Relaxed surfaces of Nb7Ir22Zn7 (C2/m)

Miller indices refer to the conventional cell with roughly a = 9.5 Å, b = 5.5 Å, c = 40.4 Å, beta = 84.4°. A slab's termination, or an adsorbate's site, needn't be the most stable one. Unless it was free, the lattice is the bulk crystal's, which may come from another functional.

A (001) slab (44 Ir, 14 Nb and 14 Zn atoms), relaxed in r2SCAN:
72
Lattice="5.4944 0 0 -2.6936 4.7889 0 0 0 52.7339" pbc="T T F"
Zn -1.043 2.246 7.377
Zn 1.572 2.294 7.404
Zn 0.332 4.597 7.377
Zn -2.485 4.667 7.463
Ir 1.679 0.649 9.463
Ir 3.058 3.007 9.463
Zn 4.352 0.668 9.607
Zn 0.302 3.037 9.654
Ir 1.808 2.156 11.746
Nb -2.255 4.532 11.706
Ir -0.97 2.172 11.783
Ir 0.432 4.569 11.783
Nb 3.152 1.37 13.922
Ir 0.41 1.368 13.991
Ir -0.941 3.764 13.996
Ir 1.809 3.761 13.991
Ir 1.792 0.552 16.233
Ir 4.539 0.559 16.244
Nb 0.454 2.948 16.237
Ir 3.198 2.957 16.233
Nb -2.295 4.556 18.441
Ir -0.924 2.137 18.489
Ir 1.819 2.149 18.509
Ir 0.485 4.546 18.489
Ir 0.493 1.321 20.74
Nb 3.243 1.317 20.731
Zn -0.858 3.715 20.738
Ir 1.891 3.712 20.74
Ir 1.915 0.496 22.993
Ir 4.667 0.484 22.972
Nb 0.594 2.866 23.017
Ir 3.307 2.877 22.993
Ir -0.805 2.079 25.25
Ir 1.947 2.075 25.237
Nb -2.156 4.475 25.221
Ir 0.594 4.471 25.25
Ir 0.584 1.267 27.484
Nb 3.334 1.264 27.513
Ir -0.769 3.663 27.496
Ir 1.982 3.659 27.484
Ir 1.957 0.453 29.741
Nb 0.583 2.872 29.717
Ir 3.365 2.862 29.741
Ir 4.699 0.465 29.761
Ir -0.714 2.026 31.994
Zn 2.036 2.023 31.996
Nb -2.065 4.421 32.003
Ir 0.685 4.417 31.994
Ir 0.693 1.192 34.245
Ir -0.642 3.589 34.225
Ir 2.102 3.601 34.245
Nb 3.473 1.182 34.293
Ir 2.079 0.398 36.501
Ir 4.826 0.391 36.49
Nb 0.723 2.79 36.497
Ir 3.474 2.782 36.501
Ir -0.632 1.977 38.743
Ir 2.118 1.975 38.738
Ir 0.768 4.37 38.743
Nb -1.974 4.368 38.812
Ir 0.745 1.169 40.951
Nb 3.432 1.206 41.028
Ir -0.631 3.582 40.988
Ir 2.147 3.566 40.951
Zn 5.014 0.281 43.127
Zn 0.876 2.701 43.08
Ir 2.192 0.3 43.271
Ir 3.614 2.731 43.271
Zn 3.663 1.071 45.271
Zn -0.394 3.444 45.33
Zn 0.845 1.141 45.357
Zn 2.22 3.493 45.357

A (001) slab with H added as an adsorbate (1 H, 44 Ir, 14 Nb and 14 Zn atoms), relaxed in r2SCAN with the first 64 atoms held:
73
Lattice="5.4944 0 0 -2.6936 4.7889 0 0 0 52.7339" pbc="T T F"
Zn -1.043 2.246 6.127
Zn 0.332 4.597 6.127
Zn 1.572 2.294 6.154
Zn -2.485 4.667 6.213
Ir 1.679 0.649 8.213
Ir 3.058 3.007 8.213
Zn 4.352 0.668 8.357
Zn 0.302 3.037 8.404
Ir -0.97 2.172 10.533
Ir 1.808 2.156 10.496
Nb -2.255 4.532 10.456
Ir 0.432 4.569 10.533
Ir 0.41 1.368 12.741
Nb 3.152 1.37 12.672
Ir -0.941 3.764 12.746
Ir 1.809 3.761 12.741
Ir 1.792 0.552 14.983
Ir 4.539 0.559 14.994
Nb 0.454 2.948 14.987
Ir 3.198 2.957 14.983
Ir -0.924 2.137 17.239
Ir 0.485 4.546 17.239
Nb -2.295 4.556 17.191
Ir 1.819 2.149 17.259
Ir 0.493 1.321 19.49
Nb 3.243 1.317 19.481
Zn -0.858 3.715 19.488
Ir 1.891 3.712 19.49
Ir 1.915 0.496 21.743
Ir 4.667 0.484 21.722
Ir 3.307 2.877 21.743
Nb 0.594 2.866 21.767
Ir -0.805 2.079 24
Ir 1.947 2.075 23.987
Nb -2.156 4.475 23.971
Ir 0.594 4.471 24
Ir 0.584 1.267 26.234
Ir -0.769 3.663 26.246
Ir 1.982 3.659 26.234
Nb 3.334 1.264 26.263
Ir 1.957 0.453 28.491
Ir 4.699 0.465 28.511
Nb 0.583 2.872 28.467
Ir 3.365 2.862 28.491
Ir -0.714 2.026 30.744
Zn 2.036 2.023 30.746
Ir 0.685 4.417 30.744
Nb -2.065 4.421 30.753
Ir 0.693 1.192 32.995
Nb 3.473 1.182 33.043
Ir -0.642 3.589 32.975
Ir 2.102 3.601 32.995
Ir 4.826 0.391 35.24
Nb 0.723 2.79 35.247
Ir 2.079 0.398 35.251
Ir 3.474 2.782 35.251
Ir -0.632 1.977 37.493
Ir 2.118 1.975 37.488
Ir 0.768 4.37 37.493
Nb -1.974 4.368 37.562
Ir 0.745 1.169 39.701
Ir -0.631 3.582 39.738
Ir 2.147 3.566 39.701
Nb 3.432 1.206 39.778
Zn 5.02 0.278 41.869
Zn 0.902 2.686 41.851
Ir 2.207 0.29 42.023
Ir 3.63 2.724 42.023
Zn 3.676 1.063 44.001
Zn 0.835 1.01 44.143
Zn -0.461 3.483 44.075
Zn 2.33 3.566 44.143
H 0.958 2.653 44.919

A (001) slab with H added as an adsorbate (1 H, 44 Ir, 14 Nb and 14 Zn atoms), relaxed in r2SCAN with the first 64 atoms held:
73
Lattice="5.4944 0 0 -2.6936 4.7889 0 0 0 52.7339" pbc="T T F"
Zn -1.043 2.246 6.127
Zn 0.332 4.597 6.127
Zn 1.572 2.294 6.154
Zn -2.485 4.667 6.213
Ir 1.679 0.649 8.213
Ir 3.058 3.007 8.213
Zn 4.352 0.668 8.357
Zn 0.302 3.037 8.404
Ir -0.97 2.172 10.533
Ir 1.808 2.156 10.496
Nb -2.255 4.532 10.456
Ir 0.432 4.569 10.533
Ir 0.41 1.368 12.741
Nb 3.152 1.37 12.672
Ir -0.941 3.764 12.746
Ir 1.809 3.761 12.741
Ir 1.792 0.552 14.983
Ir 4.539 0.559 14.994
Nb 0.454 2.948 14.987
Ir 3.198 2.957 14.983
Ir -0.924 2.137 17.239
Ir 0.485 4.546 17.239
Nb -2.295 4.556 17.191
Ir 1.819 2.149 17.259
Ir 0.493 1.321 19.49
Nb 3.243 1.317 19.481
Zn -0.858 3.715 19.488
Ir 1.891 3.712 19.49
Ir 1.915 0.496 21.743
Ir 4.667 0.484 21.722
Ir 3.307 2.877 21.743
Nb 0.594 2.866 21.767
Ir -0.805 2.079 24
Ir 1.947 2.075 23.987
Nb -2.156 4.475 23.971
Ir 0.594 4.471 24
Ir 0.584 1.267 26.234
Ir -0.769 3.663 26.246
Ir 1.982 3.659 26.234
Nb 3.334 1.264 26.263
Ir 1.957 0.453 28.491
Ir 4.699 0.465 28.511
Nb 0.583 2.872 28.467
Ir 3.365 2.862 28.491
Ir -0.714 2.026 30.744
Zn 2.036 2.023 30.746
Ir 0.685 4.417 30.744
Nb -2.065 4.421 30.753
Ir 0.693 1.192 32.995
Nb 3.473 1.182 33.043
Ir -0.642 3.589 32.975
Ir 2.102 3.601 32.995
Ir 4.826 0.391 35.24
Nb 0.723 2.79 35.247
Ir 2.079 0.398 35.251
Ir 3.474 2.782 35.251
Ir -0.632 1.977 37.493
Ir 2.118 1.975 37.488
Ir 0.768 4.37 37.493
Nb -1.974 4.368 37.562
Ir 0.745 1.169 39.701
Ir -0.631 3.582 39.738
Ir 2.147 3.566 39.701
Nb 3.432 1.206 39.778
Zn 5.068 0.307 41.903
Zn 0.934 2.662 41.854
Ir 2.273 0.286 42.013
Ir 3.616 2.709 42.022
Zn -0.326 3.379 44.003
Zn 2.306 3.612 44.088
Zn 3.674 1.116 44.161
Zn 1.046 1.164 44.271
H 2.459 1.346 45.379

A (001) slab with H added as an adsorbate (1 H, 44 Ir, 14 Nb and 14 Zn atoms), relaxed in r2SCAN with the first 64 atoms held:
73
Lattice="5.4944 0 0 -2.6936 4.7889 0 0 0 52.7339" pbc="T T F"
Zn -1.043 2.246 6.127
Zn 0.332 4.597 6.127
Zn 1.572 2.294 6.154
Zn -2.485 4.667 6.213
Ir 1.679 0.649 8.213
Ir 3.058 3.007 8.213
Zn 4.352 0.668 8.357
Zn 0.302 3.037 8.404
Ir -0.97 2.172 10.533
Ir 1.808 2.156 10.496
Nb -2.255 4.532 10.456
Ir 0.432 4.569 10.533
Ir 0.41 1.368 12.741
Nb 3.152 1.37 12.672
Ir -0.941 3.764 12.746
Ir 1.809 3.761 12.741
Ir 1.792 0.552 14.983
Ir 4.539 0.559 14.994
Nb 0.454 2.948 14.987
Ir 3.198 2.957 14.983
Ir -0.924 2.137 17.239
Ir 0.485 4.546 17.239
Nb -2.295 4.556 17.191
Ir 1.819 2.149 17.259
Ir 0.493 1.321 19.49
Nb 3.243 1.317 19.481
Zn -0.858 3.715 19.488
Ir 1.891 3.712 19.49
Ir 1.915 0.496 21.743
Ir 4.667 0.484 21.722
Ir 3.307 2.877 21.743
Nb 0.594 2.866 21.767
Ir -0.805 2.079 24
Ir 1.947 2.075 23.987
Nb -2.156 4.475 23.971
Ir 0.594 4.471 24
Ir 0.584 1.267 26.234
Ir -0.769 3.663 26.246
Ir 1.982 3.659 26.234
Nb 3.334 1.264 26.263
Ir 1.957 0.453 28.491
Ir 4.699 0.465 28.511
Nb 0.583 2.872 28.467
Ir 3.365 2.862 28.491
Ir -0.714 2.026 30.744
Zn 2.036 2.023 30.746
Ir 0.685 4.417 30.744
Nb -2.065 4.421 30.753
Ir 0.693 1.192 32.995
Nb 3.473 1.182 33.043
Ir -0.642 3.589 32.975
Ir 2.102 3.601 32.995
Ir 4.826 0.391 35.24
Nb 0.723 2.79 35.247
Ir 2.079 0.398 35.251
Ir 3.474 2.782 35.251
Ir -0.632 1.977 37.493
Ir 2.118 1.975 37.488
Ir 0.768 4.37 37.493
Nb -1.974 4.368 37.562
Ir 0.745 1.169 39.701
Ir -0.631 3.582 39.738
Ir 2.147 3.566 39.701
Nb 3.432 1.206 39.778
Zn 0.858 2.711 41.797
Zn 5.018 0.279 41.917
Ir 2.223 0.318 42.019
Ir 3.614 2.696 42.019
Zn -0.405 3.45 44.029
Zn 0.868 1.191 44.061
Zn 2.188 3.449 44.061
Zn 3.57 1.126 44.175
H 3.696 1.052 45.726
